Relaxed surfaces of ZnGe2BeAs4 (P-42c)

Miller indices refer to the conventional cell with roughly a = 5.5 Å, c = 11.1 Å. A slab's termination, or an adsorbate's site, needn't be the most stable one. Unless it was free, the lattice is the bulk crystal's, which may come from another functional.

A (110) slab (24 As, 6 Be, 12 Ge and 6 Zn atoms), relaxed in r2SCAN with the first 16 atoms held:
48
Lattice="7.8131 0 0 0 11.075 0 0 0 23.845" pbc="T T F"
As 0.106 1.437 10.943
As 3.801 1.437 10.877
Be 1.953 2.769 10.91
Ge 5.86 2.769 10.91
As 4.012 6.974 10.877
As 7.707 6.974 10.943
Ge 1.953 8.306 10.91
Be 5.86 8.306 10.91
As 1.92 4.101 12.757
As 5.893 9.638 12.757
Zn 0 0 12.863
Ge 3.907 0 12.863
Zn 0 5.538 12.863
Ge 3.907 5.538 12.863
As 5.893 4.101 12.968
As 1.92 9.638 12.968
As 4.047 1.422 6.698
As 3.766 6.96 6.698
As 7.786 1.222 6.838
As 0.027 6.76 6.838
Ge 2.042 2.39 7.426
Be 5.933 2.406 7.447
Be 1.88 7.943 7.447
Ge 5.771 7.927 7.426
Zn 3.856 0.115 8.809
Zn 3.957 5.652 8.809
As 5.84 4.104 8.86
As 1.973 9.642 8.86
Ge 0.018 5.511 8.95
Ge 7.795 11.048 8.95
As 2.047 4.152 9.074
As 5.766 9.689 9.074
As 7.711 1.488 14.788
Ge 1.99 2.769 14.818
As 0.102 7.025 14.788
Ge 5.823 8.307 14.818
As 4.041 1.441 14.877
Be 5.851 2.829 14.874
As 3.772 6.978 14.877
Be 1.962 8.367 14.874
Ge 7.726 5.163 16.281
Ge 0.087 10.701 16.281
Zn 3.958 5.142 16.382
Zn 3.855 10.679 16.382
As 5.896 3.897 16.945
As 1.906 3.982 16.935
As 1.917 9.435 16.945
As 5.907 9.52 16.935

A (101) slab (48 As, 12 Be, 24 Ge and 12 Zn atoms), relaxed in r2SCAN:
96
Lattice="11.0493 0 0 0 12.3765 0 0 0 28.7711" pbc="T T F"
As 3.928 11.895 7.304
As 1.159 5.45 7.435
As 10.129 0.032 7.633
Ge 2.416 3.331 7.62
As 7.584 6.426 7.699
Be 5.455 0.863 7.905
Ge 8.71 3.991 7.886
Zn 10.604 10.134 8.392
Zn 5.151 10.15 8.382
Be 2.975 5.973 8.532
As 0.91 1.444 8.716
As 7.012 2.048 8.722
As 4.137 7.932 8.765
As 9.444 7.852 8.753
Ge 2.654 12.228 9.365
Ge 8.421 0.161 9.465
Ge 0.006 6.058 9.515
Ge 5.856 6.342 9.519
As 4.136 4.543 9.874
As 6.888 10.593 10.017
As 1.255 10.345 10.109
As 9.551 4.324 10.22
Zn 5.437 2.532 10.524
Zn 11.007 2.472 10.697
Ge 2.798 8.572 10.731
Ge 8.285 8.695 10.77
As 4.165 0.57 11.204
As 1.452 6.669 11.416
As 9.753 0.577 11.455
As 7.026 6.782 11.562
Be 2.886 4.952 11.835
Be 5.53 11.197 11.818
Be 0.014 11.129 11.896
Be 8.291 4.945 11.975
As 1.496 3.201 12.394
As 6.871 3.206 12.427
As 4.256 9.399 12.509
As 9.791 9.387 12.543
Ge 2.789 1.259 13.102
Ge 8.218 1.279 13.182
Zn 11.026 7.426 13.167
Zn 5.476 7.474 13.252
As 1.306 11.752 13.642
As 4.088 5.566 13.665
As 9.617 5.561 13.69
As 6.77 11.741 13.678
Ge 0.032 3.723 14.351
Ge 5.557 3.744 14.421
Ge 2.75 9.922 14.375
Ge 8.275 9.921 14.396
As 4.092 1.907 15.082
As 9.613 1.901 15.106
As 1.245 8.102 15.093
As 6.831 8.092 15.13
Zn 11.001 12.369 15.519
Zn 5.501 0.041 15.604
Ge 2.694 6.189 15.589
Ge 8.314 6.208 15.669
As 4.267 10.456 16.228
As 1.347 4.261 16.344
As 9.78 10.444 16.263
As 7.021 4.266 16.377
Be 2.767 2.522 16.796
Be 8.411 2.515 16.936
Be 5.538 8.714 16.875
Be 0.005 8.647 16.953
As 1.502 0.685 17.209
As 4.229 6.89 17.316
As 6.977 0.798 17.355
As 9.69 6.897 17.567
Ge 2.76 11.148 18.001
Ge 8.322 11.272 18.04
Zn 5.482 4.995 18.075
Zn 10.962 4.935 18.247
As 4.026 3.143 18.551
As 6.779 9.498 18.662
As 1.364 9.251 18.754
As 9.66 2.924 18.897
Ge 0.331 1.126 19.252
Ge 5.53 1.409 19.256
Ge 2.897 7.306 19.306
Ge 8.179 7.615 19.406
As 1.487 5.419 20.049
As 9.662 11.911 20.006
As 3.919 11.992 20.018
As 6.434 6.024 20.055
Be 8.5 1.495 20.239
Zn 5.079 9.71 20.379
Zn 10.676 9.693 20.389
Ge 3.186 3.476 20.885
Be 10.98 6.604 20.866
As 2.06 1.041 21.072
As 4.605 7.435 21.138
Ge 7.94 4.136 21.151
As 6.684 2.017 21.336
As 9.453 7.949 21.467

A (110) slab (24 As, 6 Be, 12 Ge and 6 Zn atoms), relaxed in r2SCAN:
48
Lattice="7.8131 0 0 0 11.075 0 0 0 25.8708" pbc="T T F"
As 1.896 9.513 6.984
As 5.918 9.487 6.97
Zn 3.933 10.677 7.584
Ge 7.76 10.738 7.682
Ge 5.749 3.121 8.795
As 3.995 6.82 8.813
As 0.021 1.671 8.971
Be 5.775 8.336 8.984
As 3.888 1.483 9.063
Ge 2.017 8.264 9.086
As 7.668 7.168 9.298
Be 2.001 2.502 9.469
As 5.906 9.695 10.832
Zn 0.033 0.098 10.923
As 1.964 4.166 10.942
Zn 7.765 5.478 10.941
Ge 3.969 5.628 10.938
Ge 3.926 0.042 11.053
As 5.84 4.075 11.095
As 1.947 9.699 11.112
As 0.121 7.053 12.819
As 7.722 1.489 12.905
Be 1.979 8.359 12.891
Ge 5.868 8.376 12.874
Ge 1.961 2.839 12.996
Be 5.886 2.821 12.98
As 3.816 7.027 12.966
As 4.028 1.515 13.052
As 5.853 4.161 14.759
Ge 0.02 5.58 14.818
As 1.933 9.613 14.776
Ge 0.062 0.091 14.933
Zn 3.94 5.635 14.948
As 5.871 9.703 14.928
Zn 3.859 11.015 14.929
As 1.999 4.158 15.039
Be 5.908 8.04 16.402
As 3.761 1.63 16.572
Ge 5.924 2.726 16.785
As 7.795 7.021 16.808
Be 1.868 2.799 16.886
As 3.927 7.209 16.9
As 0.089 1.282 17.058
Ge 1.842 8.658 17.075
Ge 3.854 5.2 18.189
Zn 0.027 5.14 18.286
As 2.012 3.949 18.901
As 5.802 3.976 18.887

A (102) slab (24 As, 6 Be, 12 Ge and 6 Zn atoms), relaxed in r2SCAN with the first 16 atoms held:
48
Lattice="5.5247 0 0 0 15.6443 0 0 0 23.8976" pbc="T T F"
As 1.432 0.129 10.922
As 1.283 11.755 10.881
Be 2.762 1.978 10.954
As 1.432 3.827 10.987
Ge 2.762 5.889 10.954
As 1.283 7.846 11.028
Ge 2.762 9.8 10.954
Ge 2.762 13.711 10.954
As 4.092 2.015 12.803
Ge 0 0.027 12.91
Zn 0 3.938 12.91
As 4.242 5.967 12.911
Be 0 7.849 12.91
As 4.242 9.731 12.909
Zn 0 11.76 12.91
As 4.092 13.684 13.017
As 1.351 0.009 6.7
As 1.38 7.72 6.713
As 1.222 3.996 6.839
As 1.121 11.692 6.88
Ge 2.463 2.013 7.46
Be 2.399 5.857 7.462
Ge 2.389 9.691 7.47
Ge 2.412 13.633 7.484
Zn 0.084 0.005 8.904
As 4.096 5.944 8.866
Zn 0.124 7.834 8.882
Ge 0.001 3.967 8.99
As 4.253 9.848 8.994
Be 5.51 11.729 8.979
As 4.267 13.62 8.989
As 4.153 1.933 9.133
As 1.293 7.822 14.797
As 1.495 11.881 14.819
Ge 2.812 1.999 14.948
As 1.311 3.94 14.922
Ge 2.811 5.879 14.941
Ge 2.755 9.767 14.877
Be 2.802 13.756 14.905
As 1.447 15.582 14.912
Ge 5.144 11.845 16.308
Zn 5.136 0.096 16.442
Be 5.142 3.93 16.356
Zn 5.149 7.814 16.493
As 3.915 13.72 16.919
As 4.009 2.124 16.996
As 4.039 5.761 16.978
As 3.961 9.866 17.002

A (116) slab (56 As, 14 Be, 28 Ge and 14 Zn atoms), relaxed in r2SCAN with the first 48 atoms held:
112
Lattice="7.8131 0 0 0 25.9239 0 0 0 24.4324" pbc="T T F"
Ge 0 1.199 10.308
Zn 3.907 1.199 10.308
Be 1.953 7.68 10.308
Ge 5.86 7.68 10.308
Zn 0 14.161 10.308
Ge 3.907 14.161 10.308
Be 1.953 20.642 10.308
Ge 5.86 20.642 10.308
As 5.827 10.111 10.632
As 5.893 23.073 10.632
As 1.986 9.92 10.723
As 1.92 22.882 10.723
As 4.012 3.549 10.787
As 7.707 3.609 10.758
As 7.707 16.511 10.787
As 4.012 16.571 10.758
Ge 1.953 4.148 11.977
Be 5.86 4.148 11.977
Ge 0 10.629 11.977
Zn 3.907 10.629 11.977
Ge 1.953 17.11 11.977
Be 5.86 17.11 11.977
Zn 0 23.591 11.977
Ge 3.907 23.591 11.977
As 1.92 6.579 12.301
As 1.986 19.541 12.301
As 3.801 0.077 12.427
As 5.893 6.388 12.392
As 0.106 13.039 12.427
As 5.827 19.35 12.392
As 0.106 0.017 12.456
As 3.801 12.979 12.456
Be 1.953 0.616 13.646
Ge 5.86 0.616 13.646
Zn 0 7.097 13.646
Ge 3.907 7.097 13.646
Be 1.953 13.578 13.646
Ge 5.86 13.578 13.646
Ge 0 20.059 13.646
Zn 3.907 20.059 13.646
As 5.827 3.047 13.97
As 5.893 16.009 13.97
As 1.986 2.856 14.06
As 7.707 9.447 14.125
As 4.012 9.507 14.096
As 1.92 15.818 14.06
As 4.012 22.409 14.125
As 7.707 22.469 14.096
As 1.999 4.211 7.083
As 3.985 10.901 7.149
As 1.908 17.173 7.083
As 7.735 23.863 7.149
As 5.802 4.299 7.185
As 5.918 17.261 7.185
As 7.792 10.92 7.25
As 3.928 23.882 7.25
Ge 6.782 2.19 7.434
Zn 4.458 8.64 7.422
Ge 6.988 8.729 7.441
Ge 4.937 15.152 7.434
Zn 7.262 21.602 7.422
Ge 4.731 21.691 7.441
Be 1.304 2.232 7.563
Be 2.603 15.194 7.563
Zn 0.09 4.702 8.51
Ge 2.046 11.155 8.549
Be 5.768 11.227 8.532
Zn 3.817 17.664 8.51
Ge 1.861 24.117 8.549
Be 5.952 24.189 8.532
Ge 3.826 4.607 8.564
Ge 0.08 17.569 8.564
As 5.84 0.543 9.033
As 1.966 0.647 8.992
As 5.879 13.505 9.033
As 1.941 13.609 8.992
As 0.11 7.113 9.1
As 3.794 7.055 9.079
As 0.112 20.017 9.079
As 3.797 20.075 9.1
Be 5.926 9.924 15.318
Be 5.793 22.886 15.318
Ge 7.745 3.368 15.363
Zn 3.938 3.515 15.404
Ge 1.877 10.005 15.377
Ge 3.975 16.329 15.363
Zn 7.782 16.477 15.404
Ge 2.03 22.967 15.377
As 5.718 12.141 15.703
As 1.915 12.517 15.726
As 6.002 25.102 15.703
As 1.992 25.479 15.726
As 0.159 5.771 15.775
As 3.747 18.733 15.775
As 3.827 5.994 15.883
As 0.08 18.956 15.883
Be 1.864 6.926 16.548
Be 2.042 19.888 16.548
Ge 4.119 0.33 16.59
Ge 6.025 6.885 16.553
Ge 7.6 13.292 16.59
Ge 5.695 19.847 16.553
Zn 7.797 0.404 16.729
Zn 3.923 13.366 16.729
As 6.61 8.99 17.395
As 5.109 21.952 17.395
As 1.304 8.847 17.476
As 2.603 21.809 17.476
As 4.654 2.396 17.581
As 7.13 2.5 17.63
As 7.065 15.358 17.581
As 4.59 15.462 17.63

A (112) slab (32 As, 8 Be, 16 Ge and 8 Zn atoms), relaxed in r2SCAN with the first 32 atoms held:
64
Lattice="7.8131 0 0 0 13.5536 0 0 0 24.431" pbc="T T F"
As 1.986 5.684 10.162
As 1.92 12.461 10.162
As 4.012 2.34 10.282
As 7.707 2.302 10.336
As 5.827 5.563 10.335
As 4.012 9.079 10.336
As 7.707 9.117 10.282
As 5.893 12.34 10.335
Zn 0 0.021 11.077
Ge 3.907 0.021 11.077
Ge 1.953 3.409 11.077
Be 5.86 3.409 11.077
Ge 0 6.798 11.077
Zn 3.907 6.798 11.077
Ge 1.953 10.186 11.077
Be 5.86 10.186 11.077
As 5.893 3.432 13.354
As 5.827 10.209 13.354
As 0.106 0.088 13.474
As 3.801 0.05 13.528
As 1.92 3.311 13.527
As 0.106 6.827 13.528
As 3.801 6.865 13.474
As 1.986 10.088 13.527
Be 1.953 1.157 14.269
Ge 5.86 1.157 14.269
Zn 0 4.546 14.269
Ge 3.907 4.546 14.269
Be 1.953 7.934 14.269
Ge 5.86 7.934 14.269
Ge 0 11.323 14.269
Zn 3.907 11.323 14.269
As 6.001 0.98 6.785
As 5.719 7.757 6.785
As 0.071 4.455 6.861
As 3.836 11.232 6.861
As 2.003 0.886 7.485
As 1.904 7.662 7.485
As 3.813 4.417 7.571
As 0.093 11.194 7.571
Zn 4.07 2.059 7.726
Zn 7.65 8.835 7.726
Ge 0 2.212 7.879
Be 1.878 5.48 7.862
Ge 5.923 5.575 7.878
Ge 3.906 8.989 7.879
Be 2.028 12.257 7.862
Ge 5.797 12.352 7.878
As 1.863 1.123 16.537
As 2.044 7.9 16.537
As 5.89 1.088 16.721
As 3.945 4.63 16.727
As 7.795 4.587 16.728
As 5.829 7.865 16.721
As 3.925 11.364 16.728
As 7.774 11.406 16.727
Be 5.883 5.664 16.919
Be 5.836 12.441 16.919
Zn 3.855 2.281 16.981
Zn 0.052 9.058 16.981
Ge 0.023 2.291 17.705
Ge 3.884 9.068 17.705
Ge 1.949 5.75 17.75
Ge 1.957 12.526 17.75

A (211) slab (40 As, 10 Be, 20 Ge and 10 Zn atoms), relaxed in r2SCAN with the first 30 atoms held:
80
Lattice="12.3535 0 0 -4.9414 11.3473 0 0 0 25.7922" pbc="T T F"
As 9.175 6.005 10.837
As 5.448 0.345 10.898
Ge 1.235 1.883 11.19
Zn 4.941 7.556 11.19
As 3.086 3.444 11.588
As 6.73 9.113 11.568
Ge -1.235 4.854 11.793
Ge 2.471 10.528 11.793
As 9.376 0.615 12.108
As 0.707 6.303 12.169
Zn 4.941 2.152 12.396
Ge 8.647 7.825 12.396
As 6.796 3.665 12.578
As -1.788 9.343 12.598
Be 2.471 5.123 12.999
Be 6.177 10.797 12.999
As 4.234 6.543 13.248
As 0.507 0.883 13.309
Ge 8.647 2.421 13.601
Zn 0 8.094 13.601
As 10.498 3.982 13.999
As 1.788 9.651 13.979
Ge 6.177 5.392 14.204
Ge -2.471 11.066 14.204
As 4.434 1.153 14.519
As 8.12 6.841 14.58
Zn 0 2.69 14.807
Ge 3.706 8.363 14.807
As 1.855 4.203 14.989
As 5.624 9.881 15.01
Ge 8.291 4.085 7.072
As 1.996 11.204 7.06
Ge 0.995 9.033 7.191
As 4.478 2.792 7.565
As 8.024 8.337 7.631
As -1.949 5.028 7.751
Ge 7.079 6.203 7.943
Zn 2.856 1.258 8.148
As 1.856 5.617 8.213
As 5.434 11.12 8.155
Be 3.488 10.155 8.448
Be 0.002 4.427 8.578
Zn -2.406 7.182 8.674
Ge 6.156 1.394 8.767
As -0.597 8.709 9.113
As 8.008 2.919 9.277
Ge 3.639 4.309 9.336
Ge 7.153 9.908 9.311
As -3.129 11.296 9.741
Zn 9.844 1.441 9.823
As 5.613 5.715 9.82
Ge 1.185 7.256 9.965
As -0.667 3.063 10.196
As 3.12 8.784 10.178
Be 7.403 4.577 10.643
Be -1.233 10.26 10.602
Be 9.831 5.619 15.469
Be 1.194 11.311 15.476
As -0.718 7.042 15.75
As 7.907 1.382 15.795
Ge 3.675 3.009 16.062
Zn 7.292 8.543 16.198
As -3.107 10.172 16.411
As 5.614 4.563 16.458
Ge 1.282 5.855 16.604
Ge 9.776 0.018 16.705
Ge -0.897 9.2 16.835
As -0.602 1.45 16.917
Zn 7.783 3.497 16.912
As 3.08 7.398 17.002
Be 1.471 0.857 17.344
Be 5.058 6.55 17.378
As 9.45 4.99 17.697
As 0.599 10.744 17.696
Ge -1.018 3.599 17.759
Zn 2.616 9.524 18.055
As 2.693 2.467 18.254
As 6.287 8.053 18.351
As 1.101 4.378 18.632
As 4.846 10.057 18.789

A (111) slab (24 As, 6 Be, 12 Ge and 6 Zn atoms), relaxed in r2SCAN with the first 20 atoms held:
48
Lattice="7.8131 0 0 3.9065 11.7438 0 0 0 24.5454" pbc="T T F"
Zn 3.907 3.923 10.207
Ge 7.813 3.923 10.207
As 4.012 11.139 10.716
As 7.707 11.161 10.654
Be 1.953 0.662 11.128
Ge 5.86 0.662 11.128
As 9.799 7.825 11.472
As 5.827 7.755 11.671
Zn 3.907 9.145 12.049
Ge 7.813 9.145 12.049
As 4.012 4.639 12.496
As 7.707 4.617 12.558
Be 5.86 5.884 12.97
Ge 9.766 5.884 12.97
As 1.92 1.303 13.314
As 5.893 1.233 13.513
Ge 3.907 2.623 13.891
Zn 7.813 2.623 13.891
As 3.801 9.861 14.338
As 7.919 9.839 14.401
As 3.982 0.815 6.74
As 7.705 0.513 6.797
As 5.653 8.999 7.646
Ge 1.955 1.416 7.732
Be 5.888 1.451 7.766
Zn 7.473 10.539 8.098
As 9.471 9.21 8.423
Ge 3.795 10.376 8.406
As 7.809 5.81 8.614
As 3.703 6.031 9.099
Be 9.565 7.144 9.296
Ge 5.827 7.159 9.263
As 5.833 2.6 9.654
As 1.975 2.528 9.876
Ge 5.844 11.095 14.796
Be 9.795 11.129 14.863
As 5.658 6.476 15.169
Zn 7.701 7.642 15.291
As 9.796 6.507 15.359
Be 1.973 4.437 16.14
Ge 3.906 7.995 16.05
As 3.861 3.32 16.247
As 7.818 3.439 16.262
Ge 7.748 1.148 16.939
Ge 5.762 4.751 16.94
Zn 3.94 1.069 17.021
As 5.807 11.525 17.195
As 9.813 11.478 17.163

A (113) slab (32 As, 8 Be, 16 Ge and 8 Zn atoms), relaxed in r2SCAN with the first 25 atoms held:
64
Lattice="7.8131 0 0 3.9065 16.1247 0 0 0 24.3217" pbc="T T F"
As 5.827 0.054 10.198
As 5.893 16.025 10.343
Be 5.86 13.767 10.644
Ge 9.766 13.767 10.644
As 3.801 3.347 11.04
As 7.919 3.395 10.995
Zn 3.907 0.964 11.315
Ge 7.813 0.964 11.315
As 5.893 6.697 11.539
As 1.92 6.543 11.684
Be 1.953 4.285 11.985
Ge 5.86 4.285 11.985
As 3.801 10.037 12.336
As 7.919 9.989 12.382
Ge 3.907 7.607 12.656
Zn 7.813 7.607 12.656
As 5.827 13.339 12.881
As 9.799 13.186 13.026
Ge 5.86 10.928 13.327
Be 9.766 10.928 13.327
As 7.707 0.507 13.723
As 4.012 0.555 13.678
Zn 3.907 14.249 13.998
Ge 7.813 14.249 13.998
As 1.986 3.857 14.222
As 3.964 15.991 6.713
As 7.909 15.979 6.662
As 2.084 2.919 7.376
Zn 8.433 13.893 7.593
Ge 10.936 13.996 7.595
Be 5.843 0.435 7.937
Ge 2.074 0.552 7.966
As 5.952 2.642 8.088
As 3.986 6.292 8.089
Zn 7.991 3.847 8.51
Ge 3.908 3.903 8.645
As 7.701 6.189 8.645
As 9.671 9.527 8.665
Be 5.779 7.129 9.276
Ge 1.998 7.16 9.279
As 5.753 9.343 9.27
As 7.697 12.833 9.622
As 4.018 12.924 9.651
Zn 3.737 10.507 9.813
Ge 7.81 10.363 9.964
As 5.992 3.687 14.383
Ge 1.914 1.448 14.681
Be 5.942 1.443 14.673
Zn 4.016 4.863 14.915
As 7.83 7.079 15.076
As 3.996 7.232 15.109
Be 5.972 8.185 15.487
As 9.957 10.434 15.536
Ge 7.9 4.646 15.661
As 5.928 10.391 15.724
Ge 9.77 8.091 16.234
Zn 7.972 11.553 16.197
As 4.114 13.553 16.426
As 7.791 13.964 16.476
Be 5.748 14.983 16.765
Ge 10.053 14.957 16.763
As 6.66 1.116 16.931
As 1.344 0.99 17.038
Ge 3.95 11.123 17.097

A (113) slab (32 As, 8 Be, 16 Ge and 8 Zn atoms), relaxed in r2SCAN with the first 25 atoms held:
64
Lattice="7.8131 0 0 3.9065 16.1247 0 0 0 24.3217" pbc="T T F"
As 5.827 0.054 10.198
As 5.893 16.025 10.343
Be 5.86 13.767 10.644
Ge 9.766 13.767 10.644
As 3.801 3.347 11.04
As 7.919 3.395 10.995
Zn 3.907 0.964 11.315
Ge 7.813 0.964 11.315
As 5.893 6.697 11.539
As 1.92 6.543 11.684
Be 1.953 4.285 11.985
Ge 5.86 4.285 11.985
As 3.801 10.037 12.336
As 7.919 9.989 12.382
Ge 3.907 7.607 12.656
Zn 7.813 7.607 12.656
As 5.827 13.339 12.881
As 9.799 13.186 13.026
Ge 5.86 10.928 13.327
Be 9.766 10.928 13.327
As 7.707 0.507 13.723
As 4.012 0.555 13.678
Zn 3.907 14.249 13.998
Ge 7.813 14.249 13.998
As 1.986 3.857 14.222
As 3.967 15.987 6.714
As 7.917 15.978 6.666
As 2.104 2.911 7.37
Zn 8.447 13.893 7.601
Ge 10.949 13.993 7.597
Be 5.851 0.423 7.933
Ge 2.078 0.542 7.962
As 5.972 2.633 8.095
As 4.002 6.276 8.096
Zn 8.014 3.83 8.494
Ge 3.929 3.882 8.643
As 7.708 6.17 8.669
As 9.69 9.516 8.67
As 5.769 9.345 9.205
Be 5.792 7.135 9.268
Ge 2.016 7.151 9.282
As 7.699 12.826 9.623
As 4.019 12.916 9.652
Zn 3.758 10.495 9.826
Ge 7.812 10.351 9.952
As 5.996 3.69 14.385
Ge 1.914 1.448 14.681
Be 5.941 1.445 14.673
Zn 4.014 4.851 14.92
As 7.814 7.07 15.079
As 4.005 7.224 15.113
Be 5.968 8.201 15.5
As 9.935 10.464 15.55
Ge 7.905 4.63 15.678
As 5.917 10.4 15.73
Ge 9.761 8.111 16.147
Zn 7.947 11.565 16.221
As 4.11 13.557 16.43
As 7.783 13.974 16.48
Be 5.741 14.991 16.769
Ge 10.047 14.96 16.769
As 6.656 1.118 16.933
As 1.339 0.997 17.04
Ge 3.945 11.13 17.108

A (102) slab (48 As, 12 Be, 24 Ge and 12 Zn atoms), relaxed in r2SCAN:
96
Lattice="11.0493 0 0 0 15.6443 0 0 0 25.82" pbc="T T F"
As 1.381 0.004 6.733
As 1.422 7.677 6.711
As 1.237 3.959 6.899
As 1.111 11.682 6.892
Be 2.414 5.822 7.516
Ge 2.331 9.669 7.502
Ge 2.37 13.611 7.528
Ge 2.453 1.992 7.552
Ge 5.837 3.939 8.646
As 9.585 5.852 8.742
Zn 0.051 7.781 8.818
As 9.678 13.589 8.776
As 4.152 5.787 8.864
Zn 11.02 15.593 8.902
Ge 11.029 3.901 9.049
As 4.209 9.838 9.039
As 9.861 9.875 8.976
Be 11.013 11.782 9.025
As 4.247 13.586 9.023
As 9.646 1.937 9.076
As 4.192 2.082 9.16
Zn 5.307 0.029 9.35
Zn 5.339 7.759 9.334
Be 5.286 11.702 9.432
As 6.972 11.743 10.845
Ge 8.478 13.713 10.832
As 1.462 0.141 10.874
As 7.076 0.11 10.933
Be 8.376 2.008 10.904
As 7.016 3.839 10.889
Ge 8.429 5.846 10.873
Ge 2.837 5.887 10.943
Ge 8.473 9.774 10.907
As 1.298 11.762 10.894
Be 2.799 1.986 11.012
As 1.5 3.849 11
As 1.275 7.821 10.967
As 6.97 7.828 11.048
Ge 2.744 9.779 11.062
Ge 2.778 13.715 11.073
As 9.708 2.028 12.742
As 4.147 2.009 12.819
Zn 5.601 3.933 12.832
Ge 0.069 0.029 12.89
Ge 5.593 0.026 12.93
As 4.32 5.979 12.873
As 9.834 5.974 12.885
Be 0.08 7.85 12.907
Be 5.605 7.849 12.914
As 4.31 9.725 12.935
As 9.845 9.72 12.947
Zn 5.624 11.743 12.867
Zn 0.099 3.955 12.953
Zn 0.076 11.766 12.988
As 9.671 13.69 13.001
As 4.183 13.671 13.078
Ge 8.303 1.984 14.747
Ge 8.269 5.92 14.759
As 1.445 7.871 14.772
As 7.024 11.85 14.82
Be 8.324 13.713 14.808
As 6.822 3.936 14.926
Ge 2.949 5.925 14.913
As 6.799 7.878 14.853
Ge 8.362 9.812 14.877
Ge 2.905 9.853 14.947
As 1.492 11.86 14.931
Be 2.852 13.69 14.916
As 1.551 15.588 14.887
As 6.987 15.558 14.946
Ge 2.953 1.985 14.989
As 1.447 3.956 14.975
Be 10.81 3.997 16.388
Zn 10.832 0.025 16.47
Zn 10.863 7.94 16.486
As 9.716 13.617 16.66
As 4.121 13.762 16.744
As 9.771 2.113 16.797
Be 5.488 3.917 16.795
As 4.336 5.824 16.844
As 9.734 5.86 16.781
Ge 5.505 11.798 16.771
Zn 5.495 0.106 16.918
As 4.153 2.11 17.044
Zn 5.576 7.918 17.002
As 9.677 9.912 16.956
As 4.06 9.846 17.078
Ge 0.312 11.759 17.174
Ge 7.895 2.088 18.292
Ge 7.856 6.03 18.318
Be 7.939 9.877 18.304
Ge 7.978 13.707 18.268
As 6.636 4.016 18.928
As 6.762 11.739 18.921
As 6.906 0.05 19.087
As 6.946 8.021 19.109

A (100) slab (32 As, 8 Be, 16 Ge and 8 Zn atoms), relaxed in r2SCAN with the first 24 atoms held:
64
Lattice="5.5247 0 0 0 22.15 0 0 0 24.9893" pbc="T T F"
As 4.242 1.437 11.062
As 1.283 4.101 11.062
As 4.242 12.512 11.062
As 1.283 15.176 11.062
As 4.092 6.974 11.212
As 1.432 9.638 11.212
As 4.092 18.049 11.212
As 1.432 20.713 11.212
Zn 0 0 12.495
Ge 2.762 2.769 12.495
Zn 0 5.538 12.495
Be 2.762 8.306 12.495
Zn 0 11.075 12.495
Ge 2.762 13.844 12.495
Zn 0 16.613 12.495
Be 2.762 19.381 12.495
As 1.432 6.974 13.778
As 4.092 9.638 13.778
As 1.432 18.049 13.778
As 4.092 20.713 13.778
As 1.283 1.437 13.927
As 4.242 4.101 13.927
As 1.283 12.512 13.927
As 4.242 15.176 13.927
Ge 2.679 3.003 6.684
Zn 0.884 4.64 7.272
Zn 5.465 22.105 7.716
Be 3.035 8.609 7.949
As 1.537 7.037 8.162
As 0.83 12.065 8.23
As 0.911 17.449 8.246
As 3.888 20.471 8.193
As 4.256 4.091 8.317
As 4.674 15.621 8.335
As 1.44 1.569 8.411
As 4.498 10.113 8.408
Be 5.513 2.761 9.723
Ge 2.865 5.511 9.714
Ge 2.587 11.181 9.747
Be 5.485 13.875 9.671
Ge 2.823 16.579 9.696
Ge 5.501 19.286 9.7
Ge 2.796 22.106 9.71
Ge 0.07 8.302 9.768
Ge 2.937 0.106 15.243
Ge 5.455 19.377 15.221
Be 0.04 2.8 15.318
Ge 2.702 5.504 15.293
Ge 0.024 8.211 15.289
Ge 2.728 11.031 15.279
Be 0.012 13.836 15.266
Ge 2.659 16.586 15.275
As 4.085 12.644 16.578
As 1.027 21.188 16.581
As 0.851 4.546 16.654
As 4.614 6.374 16.743
As 1.269 15.167 16.673
As 4.695 0.99 16.759
As 1.636 9.396 16.797
As 3.988 18.112 16.827
Be 2.49 19.684 17.04
Zn 0.059 11.03 17.273
Zn 4.64 15.715 17.718
Ge 2.846 14.078 18.306
